Relaxed crystal structures

Nb2Se9 (P-1), relaxed in r2SCAN+rVV10:
{"group": "P-1", "cell": {"a": 8.213, "b": 8.351, "c": 8.464, "alpha": 98.83, "beta": 94.66, "gamma": 91.96}, "sites": [["Nb", "2i", 0.0838, 0.1375, 0.1023], ["Nb", "2i", 0.4109, 0.4022, 0.3626], ["Se", "2i", 0.0515, 0.5936, 0.7793], ["Se", "2i", 0.0759, 0.8405, 0.1747], ["Se", "2i", 0.1089, 0.2878, 0.4146], ["Se", "2i", 0.1666, 0.0258, 0.8104], ["Se", "2i", 0.2303, 0.4265, 0.0884], ["Se", "2i", 0.311, 0.6824, 0.5046], ["Se", "2i", 0.4046, 0.0954, 0.1913], ["Se", "2i", 0.4646, 0.3039, 0.6445], ["Se", "2i", 0.4734, 0.6889, 0.917]]}

Nb2Pd3Se8 (Pbam), relaxed in r2SCAN+rVV10:
{"group": "Pbam", "cell": {"a": 10.699, "b": 15.205, "c": 3.569}, "sites": [["Pd", "2a", 0, 0, 0], ["Pd", "4g", 0.1223, 0.2828, 0], ["Nb", "4h", 0.2128, 0.8828, 0.5], ["Se", "4g", 0.0423, 0.843, 0], ["Se", "4g", 0.23, 0.0086, 0], ["Se", "4h", 0.047, 0.3824, 0.5], ["Se", "4h", 0.2485, 0.7163, 0.5]]}

CsNb6Te8 (P-3), relaxed in r2SCAN+rVV10:
{"group": "P-3", "cell": {"a": 10.919, "c": 3.678}, "sites": [["Cs", "1a", 0, 0, 0], ["Nb", "6g", 0.0988, 0.4877, 0.2472], ["Te", "2d", "1/3", "2/3", 0.7487], ["Te", "6g", 0.0665, 0.7222, 0.2559]]}

Nb3Te4 (P63/m), relaxed in r2SCAN+rVV10:
{"group": "P6_3/m", "cell": {"a": 10.737, "c": 3.648}, "sites": [["Nb", "6h", 0.1018, 0.4889, 0.25], ["Te", "2d", "1/3", "2/3", 0.75], ["Te", "6h", 0.0648, 0.7277, 0.25]]}

RbNb6Se8 (P-3), relaxed in r2SCAN+rVV10:
{"group": "P-3", "cell": {"a": 10.161, "c": 3.486}, "sites": [["Rb", "1a", 0, 0, 0], ["Nb", "6g", 0.1041, 0.4873, 0.2485], ["Se", "2d", "1/3", "2/3", 0.7492], ["Se", "6g", 0.0613, 0.7183, 0.2536]]}

K2AgNbS4 (Fddd), relaxed in r2SCAN+rVV10:
{"group": "Fddd", "origin": 2, "cell": {"a": 5.889, "b": 13.079, "c": 22.374}, "sites": [["K", "16g", 0.125, 0.125, 0.4434], ["Ag", "8a", 0.125, 0.125, 0.125], ["Nb", "8b", 0.125, 0.125, 0.625], ["S", "32h", 0.0904, 0.2701, 0.9343]]}
